Relaxed point defects in KGaNi2O6 (P-31m)

Each is one defect in a periodic cell, named by the atoms that it adds and removes. Nearby atoms may have rearranged, and its site needn't be the most stable one. Unless it was free, the lattice is the bulk crystal's, which may come from another functional.

Co in place of one Ni atom (CoGa8K8Ni15O48, charge -1), loosely relaxed in r2SCAN:
80
Lattice="-4.8803 -8.453 0 -9.7607 0 0 0 0 -12.9495" pbc="T T T"
O -10.602 -6.98 -11.957
O -10.5 -4.226 -11.96
O -8.173 -2.759 -11.962
O -3.285 -2.753 -11.952
O -10.607 -1.477 -11.961
O -5.739 -1.472 -11.955
O -8.058 -0.008 -11.953
O -3.18 -0.014 -11.956
O -5.743 -6.995 -11.949
O -13.035 -5.709 -11.948
O -8.176 -5.703 -11.95
O -5.621 -4.213 -11.948
K -4.896 -8.431 -9.766
K -12.21 -4.254 -9.766
K -7.292 -4.22 -9.766
K -4.878 -0.002 -9.761
O -11.464 -8.452 -7.464
O -8.909 -6.977 -7.464
O -4.028 -6.976 -7.465
O -11.349 -5.701 -7.463
O -6.468 -5.701 -7.464
O -9.024 -4.225 -7.465
O -4.144 -4.226 -7.464
O -6.468 -2.75 -7.464
O -1.588 -2.75 -7.464
O -8.909 -1.475 -7.464
O -4.028 -1.474 -7.463
O -1.704 0 -7.464
Ni -12.2 -7.044 -6.475
Ni -7.32 -7.044 -6.475
Ni -9.761 -5.634 -6.475
Ni -4.88 -5.635 -6.475
Ga -7.321 -4.225 -6.475
Ga -2.439 -4.225 -6.475
Ni -9.76 -2.817 -6.475
Ni -4.879 -2.817 -6.475
Ni -7.321 -1.409 -6.475
Ni -2.44 -1.409 -6.475
Ga -4.88 0 -6.475
Ga 0 -0.001 -6.476
O -10.612 -6.978 -5.486
O -5.731 -6.977 -5.487
O -8.172 -5.702 -5.486
O -3.292 -5.702 -5.486
O -10.496 -4.226 -5.485
O -5.616 -4.226 -5.486
O -8.172 -2.751 -5.486
O -3.292 -2.75 -5.487
O -5.732 -1.475 -5.486
O -0.852 -1.475 -5.486
O -8.056 0 -5.487
O -3.176 0 -5.486
K -14.62 -8.432 -3.185
K -7.313 -4.254 -3.184
K -2.468 -4.221 -3.184
K -4.878 -0.001 -3.189
O -13.779 -6.993 -1.003
O -8.92 -6.979 -0.994
O -11.344 -5.701 -0.998
O -6.486 -5.709 -1.003
O -9.021 -4.225 -0.989
O -4.137 -4.211 -1.003
O -11.347 -2.759 -0.99
O -6.473 -2.754 -0.998
O -8.913 -1.479 -0.991
O -4.021 -1.47 -0.996
O -6.58 -0.011 -0.995
O -1.703 -0.009 -1
Ga -4.88 -8.435 -0.002
Ni -12.206 -7.044 -0.001
Ni -7.315 -7.045 -0.002
Ni -9.759 -5.637 0
Co -4.881 -5.637 -0.001
Ga -7.3 -4.242 0
Ga -2.458 -4.24 0
Ni -9.76 -2.82 0
Ni -4.878 -2.825 0
Ni -7.321 -1.412 -0.001
Ni -2.439 -1.413 -0.001
Ga -4.88 -0.005 -0.001

Co in place of one Ni atom (CoGa8K8Ni15O48, charge +1, atomic moments summing to 1.9 μB), loosely relaxed in r2SCAN:
80
Lattice="-4.8803 -8.453 0 -9.7607 0 0 0 0 -12.9495" pbc="T T T"
Ga -7.335 -4.219 -12.946
O -10.616 -6.978 -11.965
O -5.728 -6.983 -11.979
O -8.168 -5.702 -11.965
O -3.306 -5.699 -11.973
O -10.488 -4.23 -11.959
O -5.612 -4.229 -11.961
O -3.29 -2.755 -11.971
O -8.174 -2.748 -11.958
O -10.613 -1.483 -11.962
O -5.73 -1.48 -11.961
O -8.055 -0.002 -11.97
O -3.175 -0.001 -11.964
K -9.759 -8.45 -9.701
K -12.184 -4.228 -9.7
K -7.331 -4.208 -9.694
K -9.763 -0.022 -9.702
O -13.787 -6.976 -7.465
O -8.907 -6.976 -7.463
O -11.348 -5.704 -7.458
O -6.468 -5.703 -7.458
O -9.025 -4.228 -7.462
O -4.145 -4.228 -7.463
O -11.347 -2.751 -7.464
O -6.466 -2.751 -7.462
O -8.908 -1.478 -7.459
O -4.028 -1.477 -7.458
O -6.585 -0.002 -7.463
O -1.706 -0.001 -7.464
Ni -12.202 -7.044 -6.475
Ni -7.321 -7.045 -6.475
Ni -9.759 -5.635 -6.474
Ni -4.879 -5.635 -6.475
Ga -7.32 -4.227 -6.473
Ga -2.441 -4.227 -6.474
Ni -9.762 -2.818 -6.475
Ni -4.881 -2.818 -6.474
Ni -7.319 -1.408 -6.475
Ni -2.439 -1.408 -6.475
Ga -4.88 0 -6.475
Ga 0 0.001 -6.477
O -12.936 -8.451 -5.488
O -8.055 -8.452 -5.487
O -10.614 -6.976 -5.491
O -5.732 -6.976 -5.491
O -8.174 -5.703 -5.485
O -3.294 -5.703 -5.486
O -10.495 -4.225 -5.486
O -5.615 -4.225 -5.486
O -8.174 -2.749 -5.491
O -3.292 -2.749 -5.49
O -5.734 -1.476 -5.486
O -0.854 -1.476 -5.487
K -7.344 -4.222 -3.252
K -9.747 -0.015 -3.253
K -4.879 -0.002 -3.25
K -12.191 -4.214 -3.249
O -8.907 -6.981 -0.99
O -4.035 -6.971 -0.983
O -11.346 -5.705 -0.982
O -6.467 -5.707 -0.986
O -9.027 -4.231 -0.993
O -4.141 -4.236 -0.974
O -6.468 -2.758 -0.981
O -11.343 -2.749 -0.991
O -8.902 -1.486 -0.991
O -4.029 -1.481 -0.987
O -6.587 -0.001 -0.988
O -1.701 -0.001 -0.982
Ni -12.199 -7.047 -0.001
Ni -7.328 -7.048 -0.001
Ni -9.757 -5.637 -0.001
Co -4.898 -5.634 -0.001
Ga -12.183 -4.224 0
Ni -9.757 -2.823 -0.001
Ni -4.88 -2.815 0
Ni -7.319 -1.413 0.001
Ni -2.437 -1.412 -0.002
Ga -9.754 -0.022 -0.007
Ga -4.881 -0.003 -0.001

Co in place of one Ni atom (CoGa18K18Ni35O108, atomic moments summing to 1 μB), relaxed in r2SCAN:
180
Lattice="0 0 12.9495 14.641 0 0 7.3205 12.6795 0" pbc="T T T"
Ga 4.88 0 -0.001
Ga 9.757 0 -0.001
Ni 2.442 1.407 -0.001
Ni 7.319 1.409 0
Ni 12.195 1.407 -0.001
Ni 4.881 2.818 0.001
Ni 9.757 2.818 -0.001
Co 14.639 2.819 0
Ga 2.446 4.231 0.002
Ga 7.319 4.227 0
Ga 12.191 4.231 0
Ni 4.881 5.638 0
Ni 9.756 5.637 0
Ni 14.639 5.64 0.001
Ni 7.319 7.045 -0.001
Ni 12.198 7.047 0.001
Ni 17.081 7.047 -0.001
Ga 9.759 8.454 -0.001
Ga 14.639 8.455 0
Ga 19.52 8.454 -0.001
Ni 12.199 9.863 -0.001
Ni 17.079 9.863 0
Ni 14.64 11.271 0
Ni 19.519 11.269 0
O 1.703 -0.001 0.986
O 6.584 0 0.989
O 4.029 1.475 0.989
O 8.906 1.477 0.989
O 13.787 1.469 0.983
O 6.468 2.75 0.99
O 1.592 2.754 0.984
O 11.346 2.751 0.988
O 4.149 4.229 0.99
O 9.023 4.227 0.989
O 13.897 4.23 0.984
O 6.468 5.704 0.99
O 11.343 5.707 0.989
O 16.228 5.705 0.988
O 8.906 6.978 0.99
O 13.786 6.981 0.99
O 18.668 6.978 0.989
O 6.583 8.453 0.989
O 11.463 8.455 0.989
O 16.344 8.454 0.989
O 8.906 9.93 0.988
O 13.786 9.931 0.989
O 18.667 9.929 0.989
O 6.466 11.199 0.988
O 11.347 11.204 0.989
O 16.226 11.203 0.99
O 18.782 12.677 0.989
K 4.88 0 3.237
K 9.76 0 3.237
K 2.444 4.226 3.237
K 7.319 4.227 3.237
K 12.198 4.231 3.237
K 4.88 8.454 3.237
K 9.759 8.454 3.237
K 14.64 8.455 3.237
K 7.317 12.675 3.235
O 3.174 0.001 5.485
O 8.055 0 5.485
O 12.935 0.001 5.485
O 0.851 1.477 5.484
O 5.732 1.477 5.485
O 10.613 1.477 5.485
O 3.292 2.75 5.486
O 8.172 2.75 5.486
O 13.053 2.75 5.485
O 5.614 4.227 5.486
O 10.495 4.227 5.485
O 15.375 4.227 5.485
O 3.292 5.703 5.485
O 8.172 5.703 5.485
O 13.053 5.703 5.485
O 5.732 6.977 5.485
O 10.613 6.977 5.486
O 15.493 6.977 5.486
O 8.055 8.454 5.485
O 12.935 8.454 5.485
O 17.816 8.453 5.485
O 5.732 9.93 5.485
O 10.612 9.93 5.485
O 15.493 9.93 5.485
O 8.172 11.203 5.485
O 13.053 11.203 5.485
O 17.933 11.203 5.485
Ga -0.001 0 6.474
Ga 4.879 0 6.474
Ga 9.76 0 6.474
Ni 2.439 1.409 6.474
Ni 7.32 1.409 6.475
Ni 12.2 1.409 6.474
Ni 4.879 2.818 6.475
Ni 9.761 2.818 6.475
Ni 14.641 2.818 6.475
Ga 2.44 4.227 6.475
Ga 7.32 4.227 6.475
Ga 12.2 4.227 6.475
Ni 4.879 5.636 6.475
Ni 9.76 5.636 6.475
Ni 14.64 5.635 6.475
Ni 7.32 7.045 6.474
Ni 12.2 7.044 6.475
Ni 17.081 7.044 6.475
Ga 4.88 8.453 6.474
Ga 9.76 8.453 6.474
Ga 14.64 8.453 6.475
Ni 7.319 9.863 6.474
Ni 12.2 9.862 6.475
Ni 17.081 9.862 6.475
Ni 9.76 11.271 6.474
Ni 14.641 11.271 6.475
Ni 19.521 11.271 6.474
O 1.704 0 7.464
O 6.584 0 7.464
O 11.465 0 7.464
O 4.027 1.477 7.464
O 8.908 1.477 7.464
O 13.788 1.477 7.464
O 1.587 2.75 7.464
O 6.467 2.75 7.464
O 11.348 2.75 7.464
O 4.145 4.227 7.464
O 9.025 4.227 7.464
O 13.905 4.226 7.464
O 6.467 5.704 7.463
O 11.348 5.703 7.464
O 16.228 5.703 7.464
O 4.027 6.977 7.464
O 8.908 6.977 7.464
O 13.788 6.977 7.464
O 6.585 8.453 7.464
O 11.465 8.453 7.464
O 16.346 8.453 7.464
O 8.907 9.93 7.463
O 13.788 9.93 7.463
O 18.669 9.93 7.463
O 6.468 11.203 7.464
O 11.347 11.203 7.464
O 16.228 11.203 7.464
K 4.88 0 9.712
K 9.759 0 9.712
K 7.319 4.227 9.712
K 12.195 4.226 9.714
K 17.082 4.231 9.714
K 4.88 8.453 9.712
K 9.759 8.454 9.712
K 14.64 8.455 9.712
K 7.323 12.676 9.712
O 8.053 0 11.959
O 12.934 -0.001 11.961
O 0.85 1.47 11.965
O 5.732 1.477 11.959
O 10.608 1.476 11.959
O 3.292 2.751 11.963
O 8.17 2.75 11.96
O 13.045 2.755 11.965
O 5.614 4.228 11.96
O 10.489 4.229 11.96
O 15.382 4.231 11.967
O 3.295 5.707 11.96
O 8.17 5.704 11.959
O 13.051 5.704 11.963
O 5.732 6.978 11.959
O 10.611 6.977 11.96
O 15.492 6.981 11.961
O 8.054 8.452 11.958
O 12.934 8.454 11.96
O 17.815 8.455 11.959
O 10.612 9.929 11.959
O 15.492 9.931 11.96
O 20.372 9.929 11.959
O 8.172 11.199 11.958
O 13.052 11.203 11.96
O 17.932 11.203 11.96
O 10.497 12.678 11.958
Ni 7.319 9.859 12.948
Ni 9.76 11.27 12.947
Ga 7.319 12.672 12.947
